Relaxed structures from a DFT study of these cases:
- the reaction O-[C3H9Si]* + Hf(NEtMe)4 → O-Hf(NEtMe)3* + [C3H9Si]NEtMe (Hf(NEtMe)4 = tetrakis(ethylmethylamido)hafnium) at a full inhibitor layer of (dimethylamino)trimethylsilane (bound by SiMe3(NMe2) + H* → SiC3H9* + C2H7N; 2.8 per nm²), less one molecule per cell, on amorphous SiO2 with 4.1 OH per nm²
- tetrakis(ethylmethylamido)hafnium adsorbed on a full inhibitor layer of (dimethylamino)trimethylsilane (bound by SiMe3(NMe2) + H* → SiC3H9* + C2H7N; 2.8 per nm²) on amorphous SiO2 with 4.1 OH per nm²
- tetrakis(ethylmethylamido)hafnium adsorbed on a full inhibitor layer of (dimethylamino)trimethylsilane (bound by SiMe3(NMe2) + H* → SiC3H9* + C2H7N; 2.8 per nm²), less one molecule per cell, on amorphous SiO2 with 4.1 OH per nm²
- the reaction O-[C3H9Si]* + Hf(NEtMe)4 → O-Hf(NEtMe)3* + [C3H9Si]NEtMe (Hf(NEtMe)4 = tetrakis(ethylmethylamido)hafnium) at a full inhibitor layer of (dimethylamino)trimethylsilane (bound by SiMe3(NMe2) + H* → SiC3H9* + C2H7N; 2.8 per nm²) on amorphous SiO2 with 4.1 OH per nm²
- the reaction O-H* + Hf(NEtMe)4 → O-Hf(NEtMe)3* + HNEtMe (Hf(NEtMe)4 = tetrakis(ethylmethylamido)hafnium) at a full inhibitor layer of (dimethylamino)trimethylsilane (bound by SiMe3(NMe2) + H* → SiC3H9* + C2H7N; 2.8 per nm²), less one molecule per cell, on amorphous SiO2 with 4.1 OH per nm²
- the reaction O-H* + Hf(NEtMe)4 → O-Hf(NEtMe)3* + HNEtMe (Hf(NEtMe)4 = tetrakis(ethylmethylamido)hafnium) at a full inhibitor layer of (dimethylamino)trimethylsilane (bound by SiMe3(NMe2) + H* → SiC3H9* + C2H7N; 2.8 per nm²) on amorphous SiO2 with 4.1 OH per nm²

They can include metastable forms and reference structures, such as a clean host or a free molecule. Learned potentials proposed many of the starting structures, and made any amorphous part.

A slab (C21H68HfN4O60Si32), relaxed in r2SCAN+rVV10 with the first 34 atoms held:
186
Lattice="12.0481 0 0 -0.1842 12.0409 0 0 0 32.5" pbc="T T F"
H 6.495 8.504 6
H 1.397 2.37 6.221
H 5.891 4.253 6.189
H 11.44 11.547 6.236
O 0.269 11.591 6.618
O 0.771 2.226 6.933
O 8.161 3.645 7.092
H 10.633 4.226 7.212
Si 6.606 3.958 7.436
Si 6.571 8.685 7.449
Si 0.771 0.764 7.654
O 7.192 10.182 7.744
H 2.94 4.14 7.884
Si 9.444 3.98 8.027
O 5.941 2.668 8.148
O 7.549 7.546 8.092
O 5.076 8.57 8.086
O 2.237 0.405 8.21
O 6.488 5.182 8.481
O 9.145 0.083 8.704
O 11.695 0.874 8.784
O 9.067 5.368 8.81
O 3.884 10.753 8.875
O 9.703 2.679 8.951
Si 7.654 6.183 8.968
Si 7.948 10.878 9.001
Si 3.326 0.06 9.347
Si 10.2 1.178 9.301
Si 4.285 9.267 9.312
O 8.806 9.659 9.647
O 2.968 8.441 9.835
O 6.863 11.426 10.101
O 5.329 9.28 10.562
O 2.308 11.819 10.685
Si 3.018 4.303 9.324
O 3.069 5.899 9.435
O 4.473 1.157 9.659
Si 5.356 2.512 9.655
O 4.371 3.733 9.994
O 1.793 3.631 10.147
O 7.287 6.457 10.514
Si 2.873 7.014 10.554
O 6.538 2.632 10.76
O 10.329 1.098 10.908
O 1.417 6.767 11.218
Si 9.207 9.479 11.214
O 11.728 3.272 11.538
O 10.682 10.024 11.514
O 4.141 7.034 11.58
O 9.029 3.187 11.743
Si 1.295 3.328 11.661
O 9.005 7.961 11.708
Si 7.108 11.473 11.722
Si 10.44 2.378 11.91
Si 7.668 7.077 11.943
Si 4.971 8.404 11.918
Si 7.592 2.459 11.97
Si 1.99 0.295 12.128
O 7.894 0.876 12.078
O 8.193 10.362 12.094
O 1.966 1.932 12.19
O 0.303 11.84 12.373
O 6.408 7.96 12.533
O 1.685 4.589 12.638
Si 1.161 6.139 12.693
Si 11.366 10.657 12.838
O 5.91 11.211 12.786
O 3.984 9.252 12.873
O 7.975 5.939 13.037
O 11.683 6.189 13.234
O 2.731 11.616 13.257
O 10.677 1.9 13.423
O 7.054 2.872 13.442
O 0.159 9.412 13.439
O 1.918 7.222 13.656
O 10.293 11.346 13.86
Si 3.343 10.277 13.954
Si 1.112 8.474 14.356
Si 5.92 11.316 14.433
Si 10.201 0.793 14.503
H 4.281 3.427 14.529
Si 8.333 6.112 14.616
H 5.159 4.955 14.679
O 9.689 6.998 14.729
O 6.075 0.843 14.81
O 8.653 1.169 14.842
Si 7.239 1.954 14.785
Si 11.226 6.513 14.784
H 1.925 1.775 14.866
H 6.599 7.484 14.857
O 2.26 9.485 14.874
O 4.51 10.727 14.957
H 0.846 3.164 15.104
C 4.57 4.216 15.228
O 7.116 10.53 15.156
O 8.719 4.728 15.349
O 7.092 6.834 15.369
O 0.104 7.722 15.386
C 1.414 2.384 15.615
H 3.653 4.706 15.565
H 8.033 4.131 15.719
O 11.433 5.198 15.701
H 10.624 4.665 15.76
O 11.016 0.922 15.864
O 6.983 2.92 16.066
H 2.183 2.884 16.206
H 9.413 8.756 16.202
H 2.678 6.787 16.351
H 10.012 10.407 16.363
H 1.354 11.275 16.418
Si 0.317 1.37 16.718
Si 5.524 3.546 16.677
C 9.313 9.676 16.775
Si 7.578 10.324 16.763
H 4.328 1.37 16.891
H 6.412 8.159 17.189
H 8.468 0.612 17.349
C 0.968 11.843 17.267
C 2.578 7.03 17.412
H 6.706 5.583 17.481
H 2.069 7.993 17.498
H 5.34 9.541 17.465
H 6.731 0.392 17.605
C 4.601 2.191 17.557
C 6.363 9.173 17.584
H 9.757 5.435 17.747
H 0.801 5.851 17.675
C 7.521 11.947 17.682
H 3.586 7.146 17.814
H 9.622 9.471 17.805
H 0.267 11.198 17.805
H 1.994 0.011 17.933
H 11.29 3.285 17.886
C 5.988 4.871 17.89
H 10.679 6.923 17.936
H 3.68 2.602 17.984
H 2.284 4.968 17.986
C 1.787 5.945 18.142
C 11.794 2.361 18.184
H 5.091 5.435 18.162
H 8.953 6.904 18.32
H 5.188 1.79 18.385
C 9.883 6.315 18.387
H 6.576 9.125 18.656
H 7.699 11.743 18.742
H 11.102 1.782 18.8
H 0.593 2.648 18.815
H 6.399 4.445 18.806
H 8.656 3.834 18.899
N 1.623 6.188 19.564
H 1.163 10.192 19.726
N 10.206 5.981 19.759
H 10.76 10.406 19.844
H 9.157 8.471 19.946
C 8.864 3.875 19.97
H 3.62 6.803 20.015
H 3.323 5.063 20.139
H 9.732 3.243 20.162
H 8.192 5.892 20.33
C 2.866 6.055 20.299
C 9.119 5.304 20.446
H 1.928 8.775 20.446
H 8.006 3.444 20.493
Hf 11.94 6.724 20.531
N 11.869 8.768 20.556
C 1.094 9.472 20.554
C 10.775 9.706 20.699
C 9.415 9.046 20.835
H 8.644 9.803 20.991
H 11.529 3.89 21.223
H 1.238 4.057 21.282
H 2.692 6.166 21.373
H 9.344 5.288 21.518
H 1.241 10.035 21.489
H 10.956 10.336 21.587
H 9.394 8.363 21.69
C 0.349 3.871 21.888
H 0.425 2.862 22.296
N 0.016 6.244 22.512
C 0.211 4.893 23.005
H 11.827 8.2 23.235
H 1.108 4.853 23.646
C -0.079 7.186 23.611
H 11.415 4.61 23.656
H 0.83 7.178 24.231
H 11.125 6.947 24.276

A slab (C21H68HfN4O60Si32), relaxed in r2SCAN+rVV10 with the first 34 atoms held:
186
Lattice="12.0481 0 0 -0.1842 12.0409 0 0 0 32.5" pbc="T T F"
H 6.495 8.504 6
H 1.397 2.37 6.221
H 5.891 4.253 6.189
H 11.44 11.547 6.236
O 0.269 11.591 6.618
O 0.771 2.226 6.933
O 8.161 3.645 7.092
H 10.633 4.226 7.212
Si 6.606 3.958 7.436
Si 6.571 8.685 7.449
Si 0.771 0.764 7.654
O 7.192 10.182 7.744
H 2.94 4.14 7.884
Si 9.444 3.98 8.027
O 5.941 2.668 8.148
O 7.549 7.546 8.092
O 5.076 8.57 8.086
O 2.237 0.405 8.21
O 6.488 5.182 8.481
O 9.145 0.083 8.704
O 11.695 0.874 8.784
O 9.067 5.368 8.81
O 3.884 10.753 8.875
O 9.703 2.679 8.951
Si 7.654 6.183 8.968
Si 7.948 10.878 9.001
Si 3.326 0.06 9.347
Si 10.2 1.178 9.301
Si 4.285 9.267 9.312
O 8.806 9.659 9.647
O 2.968 8.441 9.835
O 6.863 11.426 10.101
O 5.329 9.28 10.562
O 2.308 11.819 10.685
Si 3.014 4.303 9.327
O 3.043 5.899 9.451
O 4.472 1.16 9.661
Si 5.357 2.515 9.657
O 4.373 3.739 9.992
O 1.793 3.619 10.147
O 7.291 6.454 10.515
Si 2.861 7.019 10.568
O 6.54 2.635 10.764
O 10.338 1.1 10.907
Si 9.212 9.48 11.211
O 1.414 6.773 11.258
O 10.688 10.028 11.492
O 11.738 3.275 11.559
O 4.139 7.037 11.583
O 9.041 3.184 11.748
Si 1.306 3.327 11.667
O 9.012 7.961 11.704
Si 7.114 11.473 11.721
Si 10.451 2.372 11.918
Si 7.675 7.078 11.943
Si 4.974 8.404 11.918
Si 7.601 2.459 11.97
Si 1.999 0.3 12.129
O 7.902 0.876 12.073
O 8.199 10.362 12.093
O 1.975 1.933 12.198
O 0.315 11.838 12.379
O 6.413 7.961 12.53
O 1.719 4.582 12.641
Si 1.184 6.127 12.735
Si 11.38 10.644 12.819
O 5.919 11.215 12.789
O 3.994 9.258 12.873
O 7.985 5.948 13.045
O 2.757 11.636 13.249
O 11.726 6.13 13.331
O 10.688 1.875 13.426
O 7.074 2.867 13.448
O 0.183 9.39 13.387
O 1.946 7.221 13.682
O 10.303 11.313 13.849
Si 3.358 10.295 13.945
Si 1.132 8.487 14.342
Si 5.933 11.318 14.435
Si 10.217 0.758 14.498
Si 8.347 6.159 14.621
H 4.241 3.552 14.691
O 9.707 7.039 14.711
O 6.093 0.844 14.819
O 8.672 1.144 14.841
Si 7.266 1.945 14.787
H 5.231 5.014 14.794
H 6.624 7.543 14.806
H 1.881 1.901 14.919
Si 11.238 6.547 14.852
O 2.26 9.519 14.857
O 4.52 10.734 14.958
H 0.744 3.242 15.159
O 7.122 10.522 15.158
O 7.109 6.912 15.349
C 4.628 4.312 15.375
O 8.724 4.794 15.393
O 0.121 7.777 15.393
C 1.34 2.483 15.67
H 8.049 4.16 15.717
H 3.772 4.865 15.772
O 11.043 0.856 15.856
O 11.393 5.318 15.889
H 10.576 4.798 15.953
O 7.035 2.914 16.066
H 2.085 3.01 16.271
H 9.302 8.635 16.313
H 3.462 7.618 16.473
H 9.977 10.258 16.472
H 1.394 11.361 16.461
Si 0.282 1.399 16.749
Si 5.621 3.558 16.754
Si 7.524 10.297 16.778
H 4.4 1.397 16.923
C 9.224 9.57 16.865
H 2.208 6.518 17.055
H 6.186 8.218 17.112
H 1.472 8.92 17.232
C 1.042 11.943 17.317
H 8.508 0.546 17.384
C 2.901 7.307 17.358
H 6.704 5.657 17.508
H 5.241 9.67 17.476
H 6.752 0.417 17.566
C 4.671 2.204 17.607
C 6.229 9.21 17.56
C 7.512 11.925 17.689
H 10.993 3.172 17.841
H 2.103 0.178 17.908
H 9.473 9.369 17.912
H 0.425 11.284 17.934
H 3.746 2.621 18.016
C 6.214 4.808 17.988
C 2.159 8.493 17.973
H 3.61 6.889 18.078
C 11.625 2.349 18.185
H 11.651 7.753 18.169
H 2.882 9.286 18.2
H 5.233 1.781 18.442
H 5.369 5.196 18.564
H 0.546 6.315 18.572
H 6.45 9.085 18.625
H 6.915 4.354 18.694
H 11.02 1.702 18.825
H 0.369 2.782 18.801
H 7.63 11.719 18.757
C 0.268 7.316 18.93
N 1.42 8.167 19.18
H 4.051 11.406 19.407
H 11.393 9.874 19.584
H 11.737 7.184 19.849
H 4.292 9.751 19.96
H 1.589 1 20.127
H 10.206 11.056 20.137
H 3.312 1.372 20.23
C 4.019 10.759 20.297
C 11.119 10.526 20.418
H 2.619 6.054 20.506
H -0.138 11.272 20.54
C 2.42 1.151 20.819
Hf 1.781 8.93 21.026
N 2.73 10.742 20.958
H 4.82 11.093 20.978
H 4.234 5.995 21.236
H 2.202 2.028 21.434
C 3.17 6.198 21.437
H 10.073 9.021 21.547
C 10.907 9.729 21.697
C 2.439 11.957 21.693
N 2.971 7.542 21.95
N 0.049 9.012 22.117
H 2.83 5.437 22.157
H 1.537 11.789 22.293
H 3.437 0.121 22.411
H 10.58 10.411 22.5
H 4.751 7.471 23.066
H 4.032 9.853 23.126
H 11.024 7.563 23.231
C 3.683 7.715 23.203
C 11.851 8.28 23.345
H 0.69 7.718 23.644
C 3.564 9.115 23.78
H 3.307 6.985 23.941
H 2.517 9.404 23.917
H 11.579 8.955 24.172
H 4.048 9.166 24.756

A slab (C21H68HfN4O60Si32), relaxed in r2SCAN+rVV10 with the first 34 atoms held:
186
Lattice="12.0481 0 0 -0.1842 12.0409 0 0 0 32.5" pbc="T T F"
H 6.495 8.504 6
H 1.397 2.37 6.221
H 5.891 4.253 6.189
H 11.44 11.547 6.236
O 0.269 11.591 6.618
O 0.771 2.226 6.933
O 8.161 3.645 7.092
H 10.633 4.226 7.212
Si 6.606 3.958 7.436
Si 6.571 8.685 7.449
Si 0.771 0.764 7.654
O 7.192 10.182 7.744
H 2.94 4.14 7.884
Si 9.444 3.98 8.027
O 5.941 2.668 8.148
O 7.549 7.546 8.092
O 5.076 8.57 8.086
O 2.237 0.405 8.21
O 6.488 5.182 8.481
O 9.145 0.083 8.704
O 11.695 0.874 8.784
O 9.067 5.368 8.81
O 3.884 10.753 8.875
O 9.703 2.679 8.951
Si 7.654 6.183 8.968
Si 7.948 10.878 9.001
Si 3.326 0.06 9.347
Si 10.2 1.178 9.301
Si 4.285 9.267 9.312
O 8.806 9.659 9.647
O 2.968 8.441 9.835
O 6.863 11.426 10.101
O 5.329 9.28 10.562
O 2.308 11.819 10.685
Si 3.015 4.301 9.326
O 3.048 5.898 9.443
O 4.473 1.159 9.661
Si 5.357 2.514 9.657
O 4.373 3.737 9.995
O 1.793 3.619 10.147
O 7.293 6.453 10.517
Si 2.865 7.016 10.562
O 6.545 2.635 10.757
O 10.335 1.1 10.909
O 1.416 6.772 11.245
Si 9.209 9.479 11.213
O 10.685 10.027 11.5
O 11.735 3.273 11.555
O 4.142 7.032 11.578
Si 1.304 3.326 11.667
O 9.011 7.96 11.709
Si 7.109 11.474 11.721
O 9.038 3.184 11.753
Si 10.449 2.373 11.92
Si 7.673 7.075 11.947
Si 4.973 8.401 11.917
Si 7.597 2.461 11.968
Si 1.996 0.296 12.13
O 7.896 0.877 12.076
O 8.194 10.361 12.093
O 1.972 1.931 12.198
O 0.313 11.834 12.381
O 6.41 7.959 12.532
O 1.712 4.583 12.64
Si 1.181 6.13 12.721
Si 11.371 10.648 12.829
O 5.91 11.214 12.783
O 3.987 9.252 12.869
O 7.981 5.946 13.052
O 11.717 6.147 13.3
O 2.75 11.627 13.252
O 10.69 1.88 13.429
O 7.052 2.875 13.437
O 0.166 9.394 13.413
O 1.94 7.224 13.67
Si 3.354 10.285 13.945
O 10.293 11.324 13.851
Si 1.124 8.479 14.347
Si 5.928 11.322 14.429
Si 10.201 0.769 14.501
Si 8.349 6.133 14.629
H 4.218 3.515 14.669
O 9.71 7.011 14.721
O 6.074 0.849 14.807
O 8.654 1.163 14.829
Si 7.243 1.954 14.778
H 5.153 5.012 14.816
Si 11.244 6.525 14.835
H 1.864 1.777 14.94
H 6.627 7.522 14.865
O 2.261 9.504 14.861
O 4.52 10.725 14.953
O 7.13 10.544 15.146
H 0.836 3.187 15.263
C 4.568 4.275 15.373
O 8.729 4.756 15.381
O 7.116 6.871 15.381
O 0.127 7.749 15.398
C 1.385 2.364 15.728
H 8.045 4.144 15.729
H 3.686 4.784 15.771
O 11.421 5.256 15.819
O 11.006 0.868 15.87
H 10.602 4.74 15.889
O 7.002 2.918 16.06
H 9.377 8.772 16.096
H 2.18 2.805 16.332
H 10.003 10.369 16.513
H 1.352 11.265 16.474
Si 5.575 3.532 16.749
Si 0.265 1.322 16.784
C 9.27 9.606 16.788
Si 7.558 10.314 16.761
H 4.38 1.352 16.94
H 6.315 8.193 17.222
H 2.601 8.727 17.167
H 8.532 0.573 17.348
H 5.254 9.608 17.268
C 0.946 11.808 17.332
H 6.689 5.612 17.522
C 6.247 9.236 17.534
H 6.789 0.412 17.617
C 4.659 2.163 17.616
C 7.563 11.936 17.685
H 1.381 6.621 17.758
H 8.991 6.826 17.824
H 9.528 9.245 17.79
H 11.236 3.254 17.898
H 0.281 11.127 17.869
H 1.971 0 17.993
C 6.147 4.788 17.988
H 3.741 2.568 18.052
H 10.616 6.155 18.055
C 11.651 2.298 18.226
H 0.448 8.048 18.153
C 2.57 8.376 18.2
H 5.248 1.748 18.437
C 1.354 7.487 18.441
H 3.502 7.841 18.392
H 5.292 5.211 18.524
C 9.672 6.369 18.561
H 6.323 9.266 18.624
H 10.864 1.748 18.748
H 6.801 4.315 18.725
H 7.742 11.719 18.744
H 9.231 5.402 18.851
H 2.537 9.252 18.854
H 0.391 2.518 18.952
H 2.333 5.261 19.612
H 8.089 8.299 19.581
N 9.904 7.247 19.683
H 11.053 11.566 19.697
N 1.205 7.032 19.818
H 9.852 10.295 19.864
H 7.491 5.937 20.281
C 2.257 6.151 20.26
H 3.246 6.632 20.265
C 8.695 7.748 20.319
C 10.655 10.815 20.399
H 1.262 11.18 20.404
Hf 11.587 7.807 20.677
N 11.69 9.852 20.728
C 7.824 6.692 20.995
H 8.982 8.492 21.081
H 10.361 5.067 21.161
C 0.881 10.472 21.158
H 9.457 0.19 21.29
H 2.059 5.812 21.278
H 1.655 9.71 21.308
H 0.033 4.712 21.356
H 6.932 7.154 21.427
C 10.059 11.54 21.605
H 8.375 6.194 21.795
C 11.128 4.782 21.886
H 10.997 0.08 22.139
H 0.782 11.021 22.105
H 10.88 3.788 22.263
H 9.626 10.822 22.307
N 11.531 7.128 22.607
C 11.206 5.779 23.033
H -0.089 9.015 23.432
H 10.251 5.774 23.588
H -0.08 5.435 23.753
C 11.717 7.999 23.752
H 0.483 7.643 24.401
H 10.809 8.056 24.373

A slab (C9H36O60Si32), relaxed in r2SCAN+rVV10 with the first 34 atoms held:
137
Lattice="12.0481 0 0 -0.1842 12.0409 0 0 0 27.5" pbc="T T F"
H 6.495 8.504 6
H 1.397 2.37 6.221
H 5.891 4.253 6.189
H 11.44 11.547 6.235
O 0.269 11.591 6.618
O 0.771 2.226 6.933
O 8.161 3.645 7.092
H 10.633 4.226 7.212
Si 6.606 3.958 7.436
Si 6.571 8.685 7.449
Si 0.771 0.764 7.654
O 7.192 10.182 7.743
H 2.94 4.14 7.884
Si 9.444 3.98 8.027
O 5.941 2.668 8.148
O 7.549 7.546 8.092
O 5.076 8.57 8.086
O 2.237 0.405 8.21
O 6.488 5.182 8.481
O 9.145 0.083 8.704
O 11.695 0.874 8.784
O 9.067 5.368 8.81
O 3.884 10.753 8.875
O 9.703 2.679 8.951
Si 7.654 6.183 8.968
Si 7.948 10.878 9
Si 3.326 0.06 9.347
Si 10.2 1.178 9.301
Si 4.285 9.267 9.312
O 8.806 9.659 9.647
O 2.968 8.441 9.835
O 6.863 11.426 10.101
O 5.329 9.28 10.562
O 2.308 11.819 10.685
Si 3.013 4.303 9.327
O 3.043 5.899 9.451
O 4.472 1.16 9.661
Si 5.356 2.515 9.656
O 4.373 3.739 9.991
O 1.796 3.617 10.149
O 7.29 6.453 10.516
Si 2.861 7.019 10.569
O 6.542 2.638 10.758
O 10.337 1.1 10.907
Si 9.212 9.48 11.212
O 1.414 6.773 11.258
O 10.693 10.014 11.502
O 11.738 3.276 11.555
O 4.139 7.038 11.584
O 9.041 3.187 11.744
Si 1.306 3.326 11.669
O 9.007 7.962 11.704
Si 7.114 11.476 11.719
Si 10.451 2.375 11.916
Si 7.672 7.078 11.943
Si 4.971 8.406 11.919
Si 7.601 2.464 11.965
Si 1.994 0.294 12.13
O 7.898 0.881 12.073
O 8.203 10.369 12.091
O 1.97 1.929 12.2
O 0.31 11.832 12.374
O 6.41 7.961 12.531
O 1.717 4.582 12.642
Si 1.185 6.129 12.736
Si 11.378 10.64 12.828
O 5.916 11.215 12.781
O 3.992 9.257 12.878
O 7.988 5.951 13.045
O 11.727 6.134 13.333
O 2.742 11.623 13.255
O 10.689 1.879 13.423
O 7.07 2.879 13.439
O 0.18 9.396 13.42
O 1.945 7.225 13.683
O 10.296 11.318 13.846
Si 3.353 10.287 13.955
Si 1.133 8.482 14.364
Si 5.928 11.327 14.427
Si 10.208 0.763 14.493
Si 8.353 6.157 14.62
H 4.234 3.527 14.671
O 9.715 7.034 14.719
O 6.083 0.855 14.802
O 8.664 1.155 14.829
Si 7.257 1.954 14.776
H 5.199 5.005 14.776
H 6.625 7.536 14.812
H 1.894 1.806 14.941
Si 11.245 6.538 14.86
O 2.269 9.506 14.882
O 4.519 10.741 14.957
O 7.122 10.538 15.147
H 0.806 3.188 15.166
C 4.607 4.293 15.356
O 8.727 4.787 15.385
O 7.116 6.907 15.353
O 0.135 7.758 15.416
C 1.371 2.411 15.685
H 8.047 4.161 15.713
H 3.738 4.829 15.749
O 11.026 0.861 15.854
H 10.572 4.775 15.925
O 11.392 5.291 15.875
O 7.024 2.919 16.058
H 2.129 2.913 16.288
H 9.304 8.654 16.29
H 9.977 10.279 16.408
H 1.343 11.295 16.558
Si 5.608 3.558 16.74
Si 0.264 1.377 16.761
C 9.237 9.596 16.831
Si 7.536 10.321 16.765
H 4.395 1.395 16.933
H 6.209 8.243 17.118
H 8.539 0.567 17.35
C 0.964 11.904 17.382
H 6.785 0.457 17.538
H 6.733 5.642 17.471
H 5.254 9.692 17.473
C 4.67 2.207 17.61
C 6.245 9.239 17.559
C 7.539 11.956 17.664
H 11.116 3.27 17.826
H 9.516 9.411 17.872
H 2.002 0.139 18.006
H 3.748 2.623 18.027
C 6.194 4.829 17.958
H 0.301 11.276 17.982
C 11.616 2.364 18.176
H 5.242 1.79 18.441
H 5.342 5.268 18.483
H 6.467 9.123 18.624
H 10.891 1.772 18.742
H 6.848 4.375 18.706
H 7.659 11.761 18.734
H 0.357 2.673 18.866

A slab (C9H36O60Si32), relaxed in r2SCAN+rVV10 with the first 34 atoms held:
137
Lattice="12.0481 0 0 -0.1842 12.0409 0 0 0 27.5" pbc="T T F"
H 6.495 8.504 6
H 1.397 2.37 6.221
H 5.891 4.253 6.189
H 11.44 11.547 6.235
O 0.269 11.591 6.618
O 0.771 2.226 6.933
O 8.161 3.645 7.092
H 10.633 4.226 7.212
Si 6.606 3.958 7.436
Si 6.571 8.685 7.449
Si 0.771 0.764 7.654
O 7.192 10.182 7.743
H 2.94 4.14 7.884
Si 9.444 3.98 8.027
O 5.941 2.668 8.148
O 7.549 7.546 8.092
O 5.076 8.57 8.086
O 2.237 0.405 8.21
O 6.488 5.182 8.481
O 9.145 0.083 8.704
O 11.695 0.874 8.784
O 9.067 5.368 8.81
O 3.884 10.753 8.875
O 9.703 2.679 8.951
Si 7.654 6.183 8.968
Si 7.948 10.878 9
Si 3.326 0.06 9.347
Si 10.2 1.178 9.301
Si 4.285 9.267 9.312
O 8.806 9.659 9.647
O 2.968 8.441 9.835
O 6.863 11.426 10.101
O 5.329 9.28 10.562
O 2.308 11.819 10.685
Si 3.013 4.302 9.327
O 3.04 5.898 9.453
O 4.472 1.161 9.661
Si 5.356 2.515 9.656
O 4.373 3.74 9.991
O 1.795 3.616 10.148
O 7.29 6.452 10.516
Si 2.86 7.019 10.569
O 6.543 2.638 10.758
O 10.337 1.1 10.907
Si 9.213 9.479 11.211
O 1.414 6.776 11.261
O 10.693 10.014 11.501
O 11.738 3.276 11.556
O 4.138 7.038 11.584
O 9.042 3.187 11.745
Si 1.306 3.326 11.668
O 9.008 7.962 11.703
Si 7.114 11.476 11.719
Si 10.451 2.374 11.916
Si 7.671 7.079 11.943
Si 4.971 8.406 11.919
Si 7.601 2.463 11.964
Si 1.994 0.294 12.13
O 7.899 0.88 12.072
O 8.204 10.368 12.091
O 1.971 1.929 12.2
O 0.31 11.832 12.373
O 6.41 7.963 12.53
O 1.717 4.583 12.642
Si 1.185 6.13 12.738
Si 11.379 10.64 12.828
O 5.917 11.215 12.782
O 3.991 9.258 12.878
O 7.986 5.952 13.047
O 11.728 6.134 13.336
O 2.741 11.624 13.256
O 10.689 1.879 13.424
O 7.071 2.878 13.439
O 0.182 9.396 13.418
O 1.946 7.225 13.684
O 10.297 11.317 13.847
Si 3.353 10.288 13.955
Si 1.134 8.483 14.364
Si 5.929 11.325 14.427
Si 10.209 0.763 14.493
Si 8.352 6.163 14.622
H 4.251 3.53 14.651
O 9.714 7.039 14.718
O 6.086 0.853 14.804
O 8.664 1.154 14.829
Si 7.258 1.954 14.776
H 5.207 5.012 14.768
H 6.635 7.557 14.821
H 1.885 1.821 14.927
Si 11.244 6.541 14.861
O 2.271 9.505 14.882
O 4.52 10.74 14.956
O 7.122 10.534 15.148
H 0.789 3.195 15.164
C 4.613 4.296 15.341
O 8.723 4.793 15.389
O 7.116 6.916 15.355
O 0.135 7.761 15.416
C 1.363 2.421 15.677
H 8.044 4.165 15.713
H 3.739 4.827 15.727
O 11.026 0.861 15.855
H 10.566 4.782 15.93
O 11.388 5.296 15.879
O 7.024 2.92 16.057
H 2.123 2.926 16.276
H 9.278 8.611 16.355
H 9.966 10.233 16.366
H 1.351 11.301 16.538
Si 5.605 3.561 16.731
Si 0.268 1.378 16.756
C 9.228 9.583 16.841
Si 7.531 10.319 16.767
H 4.389 1.4 16.916
H 6.193 8.247 17.123
H 8.542 0.564 17.348
C 0.976 11.906 17.367
H 6.787 0.458 17.537
H 6.733 5.642 17.467
H 5.245 9.701 17.473
C 4.663 2.209 17.596
C 6.234 9.244 17.561
C 7.54 11.955 17.663
H 11.125 3.265 17.837
H 9.523 9.456 17.887
H 2.018 0.139 17.986
H 3.741 2.624 18.013
C 6.183 4.833 17.951
H 0.318 11.273 17.968
C 11.626 2.358 18.18
H 5.233 1.788 18.427
H 5.327 5.28 18.463
H 6.453 9.129 18.627
H 10.905 1.763 18.746
H 6.825 4.381 18.71
H 7.66 11.761 18.733
H 0.371 2.664 18.867
